Relaxed crystal structures

Al2SeS (P3m1), relaxed in rev-vdW-DF2:
{"group": "P3m1", "cell": {"a": 3.706, "c": 8.789}, "sites": [["Al", "1a", 0, 0, 0], ["Al", "1b", "1/3", "2/3", 0.4158], ["Se", "1a", 0, 0, 0.5472], ["S", "1b", "1/3", "2/3", 0.1632]]}

In2TeS (P3m1), relaxed in rev-vdW-DF2:
{"group": "P3m1", "cell": {"a": 4.278, "c": 9.414}, "sites": [["In", "1a", 0, 0, 0], ["In", "1b", "1/3", "2/3", 0.4094], ["Te", "1a", 0, 0, 0.5596], ["S", "1b", "1/3", "2/3", 0.1519]]}

Ga2SeS (P3m1), relaxed in rev-vdW-DF2:
{"group": "P3m1", "cell": {"a": 3.802, "c": 8.748}, "sites": [["Ga", "1a", 0, 0, 0], ["Ga", "1b", "1/3", "2/3", 0.4184], ["Se", "1a", 0, 0, 0.5504], ["S", "1b", "1/3", "2/3", 0.1632]]}

Ga2TeS (P3m1), relaxed in rev-vdW-DF2:
{"group": "P3m1", "cell": {"a": 4.043, "c": 8.948}, "sites": [["Ga", "1a", 0, 0, 0], ["Ga", "1b", "1/3", "2/3", 0.3993], ["Te", "1a", 0, 0, 0.5438], ["S", "1b", "1/3", "2/3", 0.1493]]}

InGaSe2 (P3m1), relaxed in rev-vdW-DF2:
{"group": "P3m1", "cell": {"a": 4.061, "c": 9.014}, "sites": [["Ga", "1a", 0, 0, 0], ["In", "1b", "1/3", "2/3", 0.4416], ["Se", "1a", 0, 0, 0.5826], ["Se", "1b", "1/3", "2/3", 0.1575]]}

InGaSe2 (P3m1), relaxed in rev-vdW-DF2:
{"group": "P3m1", "cell": {"a": 3.922, "c": 9.176}, "sites": [["In", "1a", 0, 0, 0], ["Ga", "1b", "1/3", "2/3", 0.4443], ["Se", "1a", 0, 0, 0.5655], ["Se", "1b", "1/3", "2/3", 0.1867]]}
